Relaxed structures from a DFT study of these cases:
- the reaction O-H* + Ru(PhEt)(Et-chd) → O-Ru(Et-chd)(PhEt·H)* (Ru(PhEt)(Et-chd) = (1-ethyl-1,4-cyclohexadiene)(ethylbenzene)ruthenium) on amorphous SiO2 with 4.1 OH per nm²
- the reaction Ru(PhEt)(Et-chd) → Ru(PhEt)* + Et-chd (with further changes of bonds; Ru(PhEt)(Et-chd) = (1-ethyl-1,4-cyclohexadiene)(ethylbenzene)ruthenium) on amorphous SiO2 with 4.1 OH per nm²
- (1-ethyl-1,4-cyclohexadiene)(ethylbenzene)ruthenium adsorbed on amorphous SiO2 with 4.1 OH per nm²
- the reaction O-H* + Ru(PhEt)(Et-chd) → O-Ru(PhEt)(Et-chd·H)* (Ru(PhEt)(Et-chd) = (1-ethyl-1,4-cyclohexadiene)(ethylbenzene)ruthenium) on amorphous SiO2 with 4.1 OH per nm²

They can include metastable forms and reference structures, such as a clean host or a free molecule. Learned potentials proposed many of the starting structures, and made any amorphous part.

A slab (H12O60Si29), relaxed in r2SCAN+rVV10 with the first 34 atoms held:
101
Lattice="12.0481 0 0 -0.1842 12.0409 0 0 0 32.5" pbc="T T F"
H 6.495 8.504 6
H 1.397 2.37 6.221
H 5.891 4.253 6.189
H 11.44 11.547 6.236
O 0.269 11.591 6.618
O 0.771 2.226 6.933
O 8.161 3.645 7.092
H 10.633 4.226 7.212
Si 6.606 3.958 7.436
Si 6.571 8.685 7.449
Si 0.771 0.764 7.654
O 7.192 10.182 7.744
H 2.94 4.14 7.884
Si 9.444 3.98 8.027
O 5.941 2.668 8.148
O 7.549 7.546 8.092
O 5.076 8.57 8.086
O 2.237 0.405 8.21
O 6.488 5.182 8.481
O 9.145 0.083 8.704
O 11.695 0.874 8.784
O 9.067 5.368 8.81
O 3.884 10.753 8.875
O 9.703 2.679 8.951
Si 7.654 6.183 8.968
Si 7.948 10.878 9.001
Si 3.326 0.06 9.347
Si 10.2 1.178 9.301
Si 4.285 9.267 9.312
O 8.806 9.659 9.647
O 2.968 8.441 9.835
O 6.863 11.426 10.101
O 5.329 9.28 10.562
O 2.308 11.819 10.685
Si 3.013 4.295 9.328
O 3.002 5.891 9.462
O 4.47 1.167 9.662
Si 5.364 2.519 9.669
O 4.385 3.753 9.986
O 1.81 3.579 10.148
O 7.339 6.412 10.544
Si 2.843 7.021 10.574
O 6.527 2.641 10.809
O 10.356 1.094 10.901
Si 9.19 9.48 11.219
O 1.402 6.786 11.283
O 10.678 9.999 11.496
O 11.74 3.273 11.551
O 4.128 7.03 11.578
Si 1.309 3.305 11.667
O 8.999 7.97 11.735
Si 7.105 11.505 11.703
O 9.055 3.194 11.755
Si 10.458 2.367 11.904
Si 4.956 8.401 11.909
O 7.972 0.877 12.008
Si 7.622 2.449 11.993
Si 7.657 7.086 11.975
Si 2.01 0.28 12.14
O 8.173 10.373 12.106
O 1.958 1.912 12.221
O 0.329 11.791 12.354
O 6.403 7.998 12.481
O 1.704 4.566 12.636
Si 1.169 6.107 12.745
O 5.855 11.373 12.725
Si 11.448 10.563 12.797
O 3.975 9.259 12.857
O 7.93 6.079 13.208
O 11.7 6.117 13.335
O 0.262 9.309 13.331
O 2.748 11.611 13.272
O 10.711 1.835 13.403
O 7.176 2.77 13.517
O 1.953 7.152 13.725
O 10.409 11.201 13.891
Si 3.359 10.268 13.963
Si 1.16 8.435 14.368
Si 5.924 11.344 14.377
Si 10.313 0.679 14.451
H 8.025 10.645 14.589
O 8.732 0.829 14.736
Si 7.439 1.839 14.849
Si 8.158 6.539 14.764
Si 11.276 6.476 14.892
O 9.727 6.885 14.913
O 2.28 9.477 14.888
O 7.141 10.371 14.863
O 4.562 10.706 14.935
O 6.208 0.796 14.956
H 7.201 8.654 15.038
O 7.215 7.714 15.292
O 0.109 7.763 15.404
H 11.366 4.356 15.678
O 11.221 0.986 15.753
O 7.76 5.304 15.765
O 11.631 5.254 15.885
H 7.699 3.695 16.009
O 7.568 2.735 16.158
H 7.152 5.607 16.446
H 11.108 0.468 16.551

A slab (C8H22O60RuSi29), relaxed in r2SCAN+rVV10 with the first 34 atoms held:
120
Lattice="12.0481 0 0 -0.1842 12.0409 0 0 0 32.5" pbc="T T F"
H 6.495 8.504 6
H 1.397 2.37 6.221
H 5.891 4.253 6.189
H 11.44 11.547 6.236
O 0.269 11.59 6.618
O 0.771 2.226 6.933
O 8.161 3.645 7.092
H 10.634 4.226 7.212
Si 6.606 3.958 7.436
Si 6.571 8.685 7.449
Si 0.771 0.764 7.654
O 7.192 10.182 7.744
H 2.94 4.14 7.884
Si 9.444 3.98 8.027
O 5.941 2.668 8.148
O 7.549 7.546 8.092
O 5.076 8.57 8.086
O 2.237 0.405 8.21
O 6.488 5.182 8.481
O 9.145 0.083 8.704
O 11.695 0.874 8.784
O 9.067 5.368 8.81
O 3.884 10.753 8.875
O 9.703 2.679 8.951
Si 7.654 6.183 8.968
Si 7.948 10.878 9
Si 3.326 0.06 9.346
Si 10.2 1.178 9.301
Si 4.285 9.267 9.312
O 8.806 9.659 9.647
O 2.968 8.441 9.835
O 6.863 11.426 10.101
O 5.329 9.28 10.562
O 2.308 11.819 10.685
Si 3.014 4.298 9.331
O 3.019 5.894 9.452
O 4.471 1.164 9.662
Si 5.365 2.516 9.67
O 4.384 3.748 9.988
O 1.809 3.603 10.168
O 7.312 6.422 10.531
Si 2.854 7.018 10.57
O 6.518 2.623 10.825
O 10.333 1.083 10.901
Si 9.203 9.467 11.213
O 1.415 6.776 11.276
O 11.725 3.254 11.543
O 10.691 9.984 11.488
O 4.14 7.025 11.573
Si 1.288 3.313 11.676
O 8.999 7.954 11.708
Si 7.109 11.479 11.704
O 9.039 3.173 11.765
Si 10.446 2.345 11.922
Si 4.965 8.396 11.907
Si 7.611 2.436 12.012
Si 7.655 7.078 11.962
Si 2.001 0.283 12.137
O 7.937 0.857 12.068
O 8.185 10.358 12.1
O 1.956 1.92 12.228
O 0.323 11.796 12.356
O 6.409 7.997 12.494
O 1.665 4.57 12.665
Si 1.162 6.129 12.748
O 5.861 11.291 12.72
O 3.966 9.253 12.844
Si 11.426 10.575 12.802
O 7.932 6.027 13.148
O 11.694 6.194 13.32
O 0.268 9.331 13.33
O 2.755 11.625 13.271
O 10.699 1.817 13.408
O 7.166 2.763 13.546
O 1.963 7.17 13.721
Si 3.362 10.269 13.944
O 10.358 11.205 13.859
Si 1.168 8.458 14.36
Si 5.958 11.246 14.366
Si 10.389 0.676 14.523
H 8.021 10.381 14.54
Si 8.255 6.41 14.713
O 9.683 7.202 14.72
Si 7.446 1.794 14.835
H 2.57 2.145 14.826
Si 11.181 6.62 14.833
O 6.259 0.707 14.929
O 8.805 0.924 14.873
O 2.288 9.496 14.888
O 7.125 10.233 14.869
O 4.563 10.685 14.933
H 7.009 8.242 15.159
O 7.1 7.305 15.384
O 0.132 7.787 15.409
O 8.537 5.078 15.577
H 7.908 4.352 15.737
O 11.339 0.805 15.761
O 11.269 5.349 15.827
C 2.394 2.139 15.896
H 1.435 4.102 15.914
H 10.412 4.908 15.949
O 7.347 2.797 16.12
H 2.993 0.093 16.186
C 1.756 3.263 16.52
C 2.624 0.999 16.645
H 7.736 2.484 16.941
Ru 0.456 1.709 17.07
H 0.419 5.108 17.814
H 11.175 2.118 17.893
C 1.574 3.349 17.938
C 2.203 0.986 18.016
C 1.069 4.625 18.546
H 2.245 0.058 18.573
C 1.811 2.176 18.687
H 1.936 5.287 18.666
H 1.554 2.136 19.736
H 11.566 3.773 19.786
C 0.347 4.477 19.876
H -0.056 5.44 20.192
H 1.01 4.126 20.669

A slab (C8H22O60RuSi29), relaxed in r2SCAN+rVV10 with the first 34 atoms held:
120
Lattice="12.0481 0 0 -0.1842 12.0409 0 0 0 32.5" pbc="T T F"
H 6.495 8.504 6
H 1.397 2.37 6.221
H 5.891 4.253 6.189
H 11.44 11.547 6.236
O 0.269 11.59 6.618
O 0.771 2.226 6.933
O 8.161 3.645 7.092
H 10.634 4.226 7.212
Si 6.606 3.958 7.436
Si 6.571 8.685 7.449
Si 0.771 0.764 7.654
O 7.192 10.182 7.744
H 2.94 4.14 7.884
Si 9.444 3.98 8.027
O 5.941 2.668 8.148
O 7.549 7.546 8.092
O 5.076 8.57 8.086
O 2.237 0.405 8.21
O 6.488 5.182 8.481
O 9.145 0.083 8.704
O 11.695 0.874 8.784
O 9.067 5.368 8.81
O 3.884 10.753 8.875
O 9.703 2.679 8.951
Si 7.654 6.183 8.968
Si 7.948 10.878 9
Si 3.326 0.06 9.346
Si 10.2 1.178 9.301
Si 4.285 9.267 9.312
O 8.806 9.659 9.647
O 2.968 8.441 9.835
O 6.863 11.426 10.101
O 5.329 9.28 10.562
O 2.308 11.819 10.685
Si 3.014 4.298 9.331
O 3.018 5.895 9.453
O 4.471 1.164 9.662
Si 5.365 2.516 9.671
O 4.384 3.748 9.988
O 1.809 3.605 10.168
O 7.311 6.423 10.531
Si 2.854 7.018 10.571
O 6.518 2.623 10.826
O 10.332 1.082 10.902
Si 9.204 9.466 11.212
O 1.416 6.777 11.279
O 11.724 3.253 11.542
O 10.692 9.983 11.487
O 4.14 7.025 11.573
Si 1.287 3.313 11.676
O 9 7.953 11.707
Si 7.109 11.478 11.704
O 9.04 3.171 11.767
Si 10.447 2.343 11.924
Si 4.965 8.397 11.908
Si 7.611 2.435 12.013
Si 7.655 7.078 11.961
Si 2.001 0.283 12.137
O 7.938 0.857 12.069
O 8.186 10.357 12.1
O 1.957 1.92 12.226
O 0.323 11.797 12.356
O 6.41 7.998 12.493
O 1.661 4.569 12.667
O 5.862 11.29 12.72
Si 1.16 6.129 12.75
O 3.966 9.252 12.844
Si 11.427 10.575 12.801
O 7.929 6.027 13.147
O 11.692 6.197 13.322
O 0.271 9.332 13.327
O 2.756 11.625 13.271
O 10.703 1.815 13.41
O 7.165 2.762 13.547
O 1.962 7.169 13.725
Si 3.362 10.269 13.944
O 10.359 11.204 13.858
Si 1.168 8.459 14.36
Si 5.96 11.244 14.365
Si 10.393 0.673 14.525
H 8.023 10.377 14.544
Si 8.251 6.413 14.711
O 9.677 7.208 14.716
Si 7.448 1.794 14.835
H 2.514 2.246 14.752
Si 11.175 6.628 14.832
O 6.263 0.705 14.93
O 8.809 0.927 14.875
O 2.289 9.495 14.888
O 7.125 10.23 14.868
O 4.564 10.685 14.932
H 7.005 8.243 15.16
O 7.094 7.305 15.382
O 0.128 7.793 15.408
O 8.534 5.081 15.575
H 7.906 4.354 15.738
O 11.339 0.794 15.767
C 2.369 2.217 15.825
O 11.255 5.358 15.829
H 1.275 4.111 15.899
H 10.395 4.921 15.943
H 3.117 0.216 16.073
O 7.344 2.799 16.118
C 1.676 3.289 16.481
C 2.697 1.089 16.553
H 7.713 2.482 16.946
Ru 0.496 1.657 17.068
H 2.473 5.931 17.783
C 2.327 1.033 17.939
C 1.536 3.344 17.906
H 11.242 1.98 17.962
H 0.173 4.967 17.952
H 2.452 0.103 18.482
C 1.886 2.188 18.636
C 0.978 4.566 18.569
C 2.064 5.628 18.749
H 1.654 6.516 19.231
H 2.888 5.255 19.36
H 0.55 4.287 19.535
H 1.676 2.135 19.696

A slab (C16H34O60RuSi29), relaxed in r2SCAN+rVV10 with the first 34 atoms held:
140
Lattice="12.0481 0 0 -0.1842 12.0409 0 0 0 32.5" pbc="T T F"
H 6.495 8.504 6
H 1.397 2.37 6.221
H 5.891 4.253 6.189
H 11.44 11.547 6.236
O 0.269 11.59 6.618
O 0.771 2.226 6.933
O 8.161 3.645 7.092
H 10.634 4.226 7.212
Si 6.606 3.958 7.436
Si 6.571 8.685 7.449
Si 0.771 0.764 7.654
O 7.192 10.182 7.744
H 2.94 4.14 7.884
Si 9.444 3.98 8.027
O 5.941 2.668 8.148
O 7.549 7.546 8.092
O 5.076 8.57 8.086
O 2.237 0.405 8.21
O 6.488 5.182 8.481
O 9.145 0.083 8.704
O 11.695 0.874 8.784
O 9.067 5.368 8.81
O 3.884 10.753 8.875
O 9.703 2.679 8.951
Si 7.654 6.183 8.968
Si 7.948 10.878 9.001
Si 3.326 0.06 9.347
Si 10.2 1.178 9.301
Si 4.285 9.267 9.312
O 8.806 9.659 9.647
O 2.968 8.441 9.835
O 6.863 11.426 10.101
O 5.329 9.28 10.562
O 2.308 11.819 10.685
Si 3.016 4.299 9.332
O 3.018 5.894 9.465
O 4.469 1.164 9.662
Si 5.363 2.514 9.662
O 4.385 3.746 9.99
O 1.81 3.601 10.164
O 7.319 6.426 10.534
Si 2.851 7.022 10.579
O 6.548 2.619 10.77
O 10.359 1.098 10.902
Si 9.193 9.471 11.217
O 1.411 6.787 11.287
O 10.673 10.012 11.506
O 11.739 3.276 11.561
O 4.135 7.035 11.584
Si 1.305 3.324 11.681
O 9.003 7.958 11.715
Si 7.111 11.493 11.702
O 9.053 3.18 11.773
Si 10.461 2.363 11.92
Si 4.97 8.401 11.914
O 7.975 0.862 12.022
Si 7.616 2.435 11.974
Si 7.663 7.071 11.971
Si 2.009 0.292 12.136
O 8.172 10.356 12.109
O 1.964 1.925 12.227
O 0.329 11.808 12.373
O 6.413 7.99 12.502
O 1.698 4.582 12.658
O 5.865 11.332 12.722
Si 1.173 6.132 12.761
Si 11.422 10.595 12.812
O 3.986 9.266 12.861
O 7.947 6.016 13.15
O 2.758 11.632 13.272
O 10.729 1.824 13.412
O 11.716 6.174 13.358
O 0.246 9.349 13.356
O 7.076 2.77 13.455
O 1.971 7.193 13.721
O 10.373 11.246 13.892
Si 3.369 10.284 13.956
Si 1.165 8.468 14.367
Si 5.949 11.298 14.371
Si 10.258 0.715 14.485
H 7.985 10.365 14.476
Si 8.29 6.338 14.728
O 9.698 7.173 14.736
O 8.704 0.992 14.79
Si 7.346 1.914 14.836
O 6.205 0.759 14.927
Si 11.201 6.602 14.873
O 2.283 9.513 14.89
O 7.115 10.287 14.886
O 4.561 10.713 14.944
H 6.98 8.132 15.155
H 5.493 4.582 15.29
O 7.118 7.213 15.421
O 0.141 7.795 15.424
H 4.624 2.28 15.501
O 8.581 5.009 15.569
H 7.975 4.211 15.753
O 11.002 0.908 15.908
H 1.961 1.458 15.913
O 11.294 5.353 15.89
H 11.949 0.775 15.974
O 7.277 2.945 16.03
H 10.43 4.913 15.981
H 3.946 5.029 16.009
C 4.855 4.425 16.156
C 4.53 2.967 16.333
H 1.509 0.142 17.03
H 3.967 0.465 16.993
C 1.926 1.152 16.963
C 5.566 4.775 17.439
H 6.37 5.501 17.434
H 8.913 1.725 17.494
H 1.261 1.837 17.493
C 3.952 2.531 17.496
C 3.338 1.161 17.555
H 7.04 11.927 17.771
Ru 6.287 2.684 17.896
H 2.845 4.267 18.198
C 8.204 1.776 18.312
C 7.199 0.77 18.395
C 3.664 3.608 18.525
H 3.29 0.797 18.582
C 4.979 4.355 18.624
H 8.805 3.751 18.876
C 8.108 2.947 19.085
H 5.294 0.322 19.323
C 6.138 1.001 19.321
H 3.372 3.176 19.481
H 5.298 4.767 19.574
C 6.146 2.113 20.175
C 7.433 2.867 20.422
H 3.35 1.252 20.525
H 7.189 3.87 20.785
H 8.042 2.391 21.21
H 4.689 3.324 21.179
C 5.113 2.316 21.254
C 4.007 1.281 21.393
H 4.417 0.28 21.535
H 5.684 2.335 22.193
H 3.387 1.512 22.26

A slab (H12O60Si29), relaxed in r2SCAN+rVV10 with the first 34 atoms held:
101
Lattice="12.0481 0 0 -0.1842 12.0409 0 0 0 32.5" pbc="T T F"
H 6.495 8.504 6
H 1.397 2.37 6.221
H 5.891 4.253 6.189
H 11.44 11.547 6.236
O 0.269 11.59 6.618
O 0.771 2.226 6.933
O 8.161 3.645 7.092
H 10.634 4.226 7.212
Si 6.606 3.958 7.436
Si 6.571 8.685 7.449
Si 0.771 0.764 7.654
O 7.192 10.182 7.744
H 2.94 4.14 7.884
Si 9.444 3.98 8.027
O 5.941 2.668 8.148
O 7.549 7.546 8.092
O 5.076 8.57 8.086
O 2.237 0.405 8.21
O 6.488 5.182 8.481
O 9.145 0.083 8.704
O 11.695 0.874 8.784
O 9.067 5.368 8.81
O 3.884 10.753 8.875
O 9.703 2.679 8.951
Si 7.654 6.183 8.968
Si 7.948 10.878 9
Si 3.326 0.06 9.346
Si 10.2 1.178 9.301
Si 4.285 9.267 9.312
O 8.806 9.659 9.647
O 2.968 8.441 9.835
O 6.863 11.426 10.101
O 5.329 9.28 10.562
O 2.308 11.819 10.685
Si 3.009 4.294 9.329
O 2.996 5.89 9.468
O 4.47 1.167 9.662
Si 5.363 2.52 9.669
O 4.382 3.753 9.985
O 1.807 3.576 10.148
O 7.339 6.411 10.545
Si 2.842 7.022 10.578
O 6.524 2.643 10.811
O 10.358 1.093 10.9
Si 9.193 9.48 11.217
O 1.401 6.793 11.291
O 10.686 9.99 11.487
O 11.739 3.271 11.558
O 4.127 7.033 11.582
O 9.056 3.196 11.741
Si 1.307 3.303 11.668
O 9.003 7.969 11.73
Si 7.109 11.503 11.706
Si 10.455 2.364 11.906
Si 4.958 8.403 11.91
O 7.973 0.878 12.005
Si 7.626 2.45 11.988
Si 7.66 7.088 11.972
Si 2.009 0.28 12.138
O 8.177 10.372 12.101
O 1.958 1.912 12.222
O 0.329 11.787 12.346
O 6.405 7.998 12.479
O 1.709 4.566 12.633
Si 1.172 6.104 12.748
O 5.864 11.372 12.737
Si 11.455 10.554 12.789
O 3.982 9.263 12.862
O 7.938 6.087 13.21
O 11.7 6.112 13.336
O 0.277 9.3 13.314
O 2.745 11.611 13.27
O 10.691 1.823 13.401
O 7.196 2.775 13.517
O 1.954 7.142 13.738
O 10.421 11.183 13.885
Si 3.361 10.274 13.963
Si 10.327 0.651 14.449
Si 1.166 8.438 14.365
Si 5.923 11.363 14.39
O 8.742 0.813 14.744
Si 7.466 1.845 14.847
Si 8.154 6.554 14.764
H 8.013 10.793 14.847
Si 11.272 6.483 14.877
O 9.726 6.888 14.934
O 2.287 9.475 14.888
O 7.134 10.4 14.907
O 4.556 10.726 14.937
O 6.217 0.819 14.96
H 7.234 8.688 15.032
O 7.224 7.745 15.279
O 0.106 7.771 15.402
O 11.235 0.785 15.777
O 11.597 5.17 15.775
O 7.729 5.328 15.768
H 7.718 3.716 15.994
O 7.63 2.751 16.147
H 11.28 1.645 16.201
H 7.081 5.631 16.411
H 11.703 5.295 16.719

A slab (C8H22O60RuSi29), relaxed in r2SCAN+rVV10 with the first 34 atoms held:
120
Lattice="12.0481 0 0 -0.1842 12.0409 0 0 0 32.5" pbc="T T F"
H 6.495 8.504 6
H 1.397 2.37 6.221
H 5.891 4.253 6.189
H 11.44 11.547 6.236
O 0.269 11.59 6.618
O 0.771 2.226 6.933
O 8.161 3.645 7.092
H 10.634 4.226 7.212
Si 6.606 3.958 7.436
Si 6.571 8.685 7.449
Si 0.771 0.764 7.654
O 7.192 10.182 7.744
H 2.94 4.14 7.884
Si 9.444 3.98 8.027
O 5.941 2.668 8.148
O 7.549 7.546 8.092
O 5.076 8.57 8.086
O 2.237 0.405 8.21
O 6.488 5.182 8.481
O 9.145 0.083 8.704
O 11.695 0.874 8.784
O 9.067 5.368 8.81
O 3.884 10.753 8.875
O 9.703 2.679 8.951
Si 7.654 6.183 8.968
Si 7.948 10.878 9
Si 3.326 0.06 9.346
Si 10.2 1.178 9.301
Si 4.285 9.267 9.312
O 8.806 9.659 9.647
O 2.968 8.441 9.835
O 6.863 11.426 10.101
O 5.329 9.28 10.562
O 2.308 11.819 10.685
Si 3.014 4.296 9.334
O 2.997 5.891 9.479
O 4.47 1.167 9.663
Si 5.366 2.517 9.668
O 4.388 3.753 9.987
O 1.815 3.583 10.161
O 7.316 6.41 10.531
Si 2.841 7.026 10.587
O 6.535 2.629 10.802
O 10.368 1.099 10.899
Si 9.197 9.469 11.214
O 1.405 6.799 11.311
O 10.688 9.98 11.498
O 11.741 3.283 11.558
O 4.126 7.038 11.592
Si 1.308 3.311 11.679
O 9.006 7.952 11.699
Si 7.121 11.5 11.706
O 9.06 3.189 11.765
Si 10.466 2.366 11.913
Si 4.972 8.401 11.911
O 7.998 0.869 11.996
Si 7.629 2.438 11.988
Si 7.665 7.073 11.954
Si 2.009 0.282 12.14
O 8.178 10.357 12.105
O 1.958 1.914 12.226
O 0.332 11.785 12.359
O 6.42 7.993 12.472
O 1.706 4.573 12.651
Si 1.173 6.115 12.774
Si 11.448 10.557 12.799
O 5.893 11.381 12.761
O 4.01 9.266 12.876
O 7.945 6.033 13.151
O 0.288 9.317 13.337
O 2.757 11.614 13.269
O 10.733 1.818 13.4
O 11.719 6.142 13.386
O 7.151 2.746 13.501
O 1.982 7.155 13.748
O 10.395 11.189 13.882
Si 3.381 10.285 13.964
Si 1.182 8.444 14.376
Si 5.957 11.347 14.412
Si 10.334 0.673 14.457
H 8.027 10.535 14.618
Si 8.23 6.482 14.702
O 9.682 7.225 14.7
O 8.76 0.873 14.765
Si 7.461 1.876 14.865
Si 11.165 6.608 14.873
O 2.312 9.48 14.898
O 7.132 10.319 14.911
O 6.257 0.791 15.013
O 4.572 10.731 14.951
H 3.882 5.893 15.058
H 7.115 8.545 15.134
O 7.077 7.569 15.178
O 0.133 7.782 15.42
O 11.271 0.918 15.75
O 8.058 5.338 15.788
H 4.913 3.778 15.894
O 11.142 5.359 15.889
H 7.749 3.818 15.961
O 7.539 2.847 16.119
C 4.288 5.83 16.061
H 10.265 5.091 16.199
H 4.07 7.96 16.431
H 11.282 0.267 16.452
C 4.856 4.654 16.527
Ru 6.404 6.324 16.832
C 4.388 7.016 16.859
H 7.556 7.08 17.652
H 5.946 9.539 17.702
H 4.195 9.76 17.666
C 5.505 4.643 17.806
H 6.049 3.76 18.114
C 4.887 7.003 18.191
C 5.044 9.549 18.317
C 5.455 5.774 18.653
H 5.124 10.374 19.026
C 4.889 8.229 19.062
H 5.944 5.741 19.619
H 3.953 8.237 19.635
H 5.695 8.121 19.792

A slab (C16H34O60RuSi29), relaxed in r2SCAN+rVV10 with the first 34 atoms held:
140
Lattice="12.0481 0 0 -0.1842 12.0409 0 0 0 32.5" pbc="T T F"
H 6.495 8.504 6
H 1.397 2.37 6.221
H 5.891 4.253 6.189
H 11.44 11.547 6.236
O 0.269 11.59 6.618
O 0.771 2.226 6.933
O 8.161 3.645 7.092
H 10.634 4.226 7.212
Si 6.606 3.958 7.436
Si 6.571 8.685 7.449
Si 0.771 0.764 7.654
O 7.192 10.182 7.744
H 2.94 4.14 7.884
Si 9.444 3.98 8.027
O 5.941 2.668 8.148
O 7.549 7.546 8.092
O 5.076 8.57 8.086
O 2.237 0.405 8.21
O 6.488 5.182 8.481
O 9.145 0.083 8.704
O 11.695 0.874 8.784
O 9.067 5.368 8.81
O 3.884 10.753 8.875
O 9.703 2.679 8.951
Si 7.654 6.183 8.968
Si 7.948 10.878 9
Si 3.326 0.06 9.346
Si 10.2 1.178 9.301
Si 4.285 9.267 9.312
O 8.806 9.659 9.647
O 2.968 8.441 9.835
O 6.863 11.426 10.101
O 5.329 9.28 10.562
O 2.308 11.819 10.685
Si 3.027 4.298 9.328
O 3.045 5.895 9.44
O 4.471 1.162 9.66
Si 5.365 2.511 9.663
O 4.392 3.745 9.993
O 1.82 3.597 10.153
O 7.324 6.416 10.538
Si 2.852 7.013 10.56
O 6.544 2.606 10.783
O 10.354 1.103 10.904
O 1.401 6.748 11.236
Si 9.196 9.472 11.217
O 11.747 3.282 11.545
O 10.674 10.014 11.514
O 4.13 7.027 11.575
Si 1.316 3.321 11.671
O 9.001 7.959 11.713
Si 7.108 11.491 11.701
O 9.048 3.186 11.762
Si 10.465 2.378 11.91
Si 4.96 8.396 11.909
Si 7.62 2.434 11.981
Si 7.659 7.078 11.97
Si 2.011 0.283 12.143
O 7.97 0.859 12.057
O 8.168 10.353 12.103
O 1.963 1.919 12.219
O 0.331 11.8 12.394
O 6.404 7.988 12.494
O 1.722 4.578 12.641
Si 1.187 6.125 12.729
O 5.859 11.328 12.715
Si 11.397 10.607 12.833
O 3.981 9.262 12.852
O 7.943 6.046 13.174
O 2.776 11.627 13.266
O 10.722 1.862 13.41
O 11.741 6.126 13.353
O 0.181 9.36 13.425
O 7.098 2.786 13.474
O 1.963 7.244 13.629
O 10.305 11.274 13.862
Si 3.376 10.277 13.956
H 5.701 4.798 14.269
Si 1.163 8.468 14.363
H 8.037 10.437 14.443
Si 5.959 11.286 14.362
Si 10.292 0.738 14.485
H 4.379 2.709 14.585
Si 8.31 6.445 14.729
O 9.758 7.188 14.714
Si 7.348 1.903 14.836
O 6.216 0.756 14.91
O 8.76 1.098 14.874
C 4.796 4.815 14.866
Si 11.237 6.562 14.865
O 2.289 9.503 14.882
O 7.171 10.317 14.853
O 4.59 10.677 14.935
H 1.517 2.204 15.044
C 4.046 3.635 15.04
H 7.171 8.361 15.169
H 4.962 6.912 15.381
O 7.207 7.417 15.388
O 0.203 7.721 15.432
C 4.357 6.02 15.47
O 8.54 5.12 15.614
O 11.248 0.761 15.784
H 3.643 0.952 15.767
C 2.864 3.639 15.826
H 7.922 4.375 15.783
O 11.247 5.295 15.868
C 2.031 2.397 15.995
H 10.341 4.97 16.02
O 7.237 2.898 16.096
C 3.119 6.059 16.155
H 11.328 1.576 16.284
C 2.385 4.881 16.342
H 2.142 0.276 16.404
C 2.795 1.151 16.423
H 6.34 3.234 16.41
H 2.775 6.987 16.594
H 1.248 2.618 16.727
H 1.457 4.901 16.898
Ru 4.479 4.534 17.11
H 3.185 1.266 17.435
H 6.997 5.677 17.816
H 5.415 7.625 17.793
H 5.189 2.014 18.297
C 6.217 5.108 18.312
H 7.356 3.268 18.431
C 5.203 3.065 18.564
H 3.873 7.548 18.646
C 4.93 7.266 18.706
C 5.06 5.77 18.79
C 6.509 3.749 18.915
C 4.036 3.711 19.04
H 3.095 3.175 19.115
C 4.235 5.001 19.808
C 5.56 7.942 19.926
H 5.454 9.027 19.871
H 6.716 3.779 19.997
H 3.278 5.504 19.966
H 6.623 7.706 19.991
H 4.715 4.881 20.795
H 5.085 7.606 20.85

A slab (H12O60Si29), relaxed in r2SCAN+rVV10 with the first 34 atoms held:
101
Lattice="12.0481 0 0 -0.1842 12.0409 0 0 0 32.5" pbc="T T F"
H 6.495 8.504 6
H 1.397 2.37 6.221
H 5.891 4.253 6.189
H 11.44 11.547 6.236
O 0.269 11.59 6.618
O 0.771 2.226 6.933
O 8.161 3.645 7.092
H 10.634 4.226 7.212
Si 6.606 3.958 7.436
Si 6.571 8.685 7.449
Si 0.771 0.764 7.654
O 7.192 10.182 7.744
H 2.94 4.14 7.884
Si 9.444 3.98 8.027
O 5.941 2.668 8.148
O 7.549 7.546 8.092
O 5.076 8.57 8.086
O 2.237 0.405 8.21
O 6.488 5.182 8.481
O 9.145 0.083 8.704
O 11.695 0.874 8.784
O 9.067 5.368 8.81
O 3.884 10.753 8.875
O 9.703 2.679 8.951
Si 7.654 6.183 8.968
Si 7.948 10.878 9
Si 3.326 0.06 9.346
Si 10.2 1.178 9.301
Si 4.285 9.267 9.312
O 8.806 9.659 9.647
O 2.968 8.441 9.835
O 6.863 11.426 10.101
O 5.329 9.28 10.562
O 2.308 11.819 10.685
Si 3.01 4.296 9.331
O 3.007 5.892 9.458
O 4.472 1.164 9.662
Si 5.362 2.517 9.668
O 4.382 3.748 9.987
O 1.805 3.59 10.157
O 7.316 6.428 10.53
Si 2.849 7.019 10.574
O 6.527 2.625 10.811
O 10.334 1.086 10.903
Si 9.201 9.47 11.213
O 1.41 6.787 11.284
O 10.685 10.002 11.49
O 11.732 3.254 11.556
O 4.141 7.024 11.569
Si 1.3 3.313 11.676
O 8.999 7.961 11.714
Si 7.104 11.482 11.703
O 9.043 3.17 11.784
Si 10.453 2.348 11.923
Si 4.962 8.396 11.909
Si 7.607 2.438 12.006
Si 7.656 7.078 11.965
Si 2.014 0.286 12.14
O 7.936 0.859 12.07
O 8.189 10.367 12.106
O 1.962 1.918 12.221
O 0.332 11.8 12.371
O 6.409 7.998 12.495
O 1.687 4.575 12.644
O 5.858 11.285 12.715
Si 1.17 6.124 12.755
O 3.962 9.251 12.845
Si 11.437 10.573 12.798
O 7.938 6.021 13.141
O 11.709 6.17 13.342
O 0.259 9.326 13.331
O 2.762 11.621 13.271
O 10.713 1.802 13.411
O 7.129 2.771 13.528
O 1.971 7.175 13.718
O 10.386 11.214 13.885
Si 3.36 10.265 13.953
Si 1.166 8.45 14.362
H 7.985 10.286 14.402
Si 5.951 11.227 14.362
Si 10.314 0.679 14.497
Si 8.272 6.376 14.712
O 9.696 7.167 14.725
Si 7.379 1.816 14.827
O 7.133 10.224 14.85
O 6.238 0.689 14.926
O 8.766 0.978 14.865
Si 11.199 6.592 14.861
O 2.271 9.504 14.886
O 4.566 10.662 14.937
H 7.002 8.189 15.187
O 7.111 7.253 15.398
O 0.13 7.79 15.41
O 8.554 5.025 15.544
H 7.889 4.355 15.778
O 11.133 0.862 15.874
O 11.303 5.342 15.868
H 11.99 0.451 15.984
H 10.459 4.887 16.002
O 7.226 2.823 16.097
H 7.244 2.453 16.982
